Relaxed structures from a DFT study of the aqueous equilibrium [ReO3Cl(H2O)2] + Cl⁻ + H⁺ ⇌ [ReO2Cl2(OH)(H2O)] + H2O

They can include metastable forms and fragments. Learned potentials proposed many of the starting structures.

A dissolved species (2 Cl, 3 H, 4 O and 1 Re atoms, singlet), relaxed in B3LYP-D4 in a continuum of water:
10
pbc="F F F"
Re 0.644 0.554 0.183
Cl 1.974 -0.145 -1.614
Cl -0.967 1.082 -1.61
O 1.506 -0.343 1.34
O 1.296 2.112 0.263
O -0.9 0.715 1.249
O -0.255 -1.556 -0.241
H -1.695 1.124 0.861
H -0.897 -1.614 -0.969
H -0.706 -1.929 0.537

A dissolved species (2 Cl, 1 H, 3 O and 1 Re atoms, singlet), relaxed in B3LYP-D4 in a continuum of water:
7
pbc="F F F"
Re 0.245 0.287 -0.106
Cl 0.815 1.919 1.482
Cl -1.156 -0.407 1.695
O 0.08 1.455 -1.317
O 1.789 -0.391 -0.161
O -0.763 -1.008 -1.005
H -1.011 -1.856 -0.588

A dissolved species (2 Cl, 3 H, 4 O and 1 Re atoms, singlet), relaxed in B3LYP-D4 in a continuum of water:
10
pbc="F F F"
Re -0.3 0.336 0.791
Cl 0.296 -1.774 1.703
Cl -0.674 2.184 -0.633
O -1.908 -0.219 0.621
O -0.323 1.212 2.236
O 1.55 0.499 0.383
O -0.159 -0.8 -1.226
H 2.085 0.046 -0.291
H -1.007 -0.997 -1.66
H 0.441 -0.488 -1.925
